Cubic TlMnF4 from first principles

This crystal was derived from InTiF4 (P-43m; itself a randomly generated crystal) by replacing Ti by Mn, then replacing In by Tl.

Method
PBEsol: plane-wave DFT (GPAW), gave the structure
MACE-MPA-0: machine-learned potential, relaxed for itself

Computing times, on virtual CPUs of a shared server
Method | k-points | One run
PBEsol (GPAW) | 6×6×6 | 2.3 min on 8 CPUs
MACE-MPA-0 | n/a | under 1 s on 1 CPU
One run is the wall time to compute the 12-atom cell from scratch, at fixed geometry with those k-points, plus any analysis of its bands, orbitals and charges, which differs between methods.

A machine-learned potential finds that this structure, once disturbed, distorts and gains at least 204 meV per atom. PBEsol often misses the gap of magnetic compounds like this one. The formation energy's elemental references include antiferromagnetic fcc Mn. Bulk TlMnF4 was computed with one antiparallel order, which can lower its symmetry. At its relaxed geometry under PBEsol, the parallel order ends within 15 meV per magnetic atom, so the true order is left open.

Structure
data_TlMnF4
_symmetry_space_group_name_H-M 'P-43m'
_symmetry_Int_Tables_number 215
_cell_length_a 5.025
_cell_length_b 5.025
_cell_length_c 5.025
_cell_angle_alpha 90
_cell_angle_beta 90
_cell_angle_gamma 90
loop_
_atom_site_label
_atom_site_fract_x
_atom_site_fract_y
_atom_site_fract_z
F1 0.2123 0.2123 0.7877
Mn1 0 0 0
Tl1 0.5 0.5 0.5

Mn has 4 F at 1.85 Å; Tl has 4 F at 2.50 Å.

Properties
Property | Method and value
Formation energy (eV/atom) | PBEsol gives −1.894
Volume per atom (Å³) | PBEsol gives 21.15, MACE-MPA-0 gives 22.86

It has no band gap in PBEsol.

Stability
At 0 K, MACE-MPA-0 finds it unstable, with imaginary vibration at the zone centre (down to 73i cm⁻¹).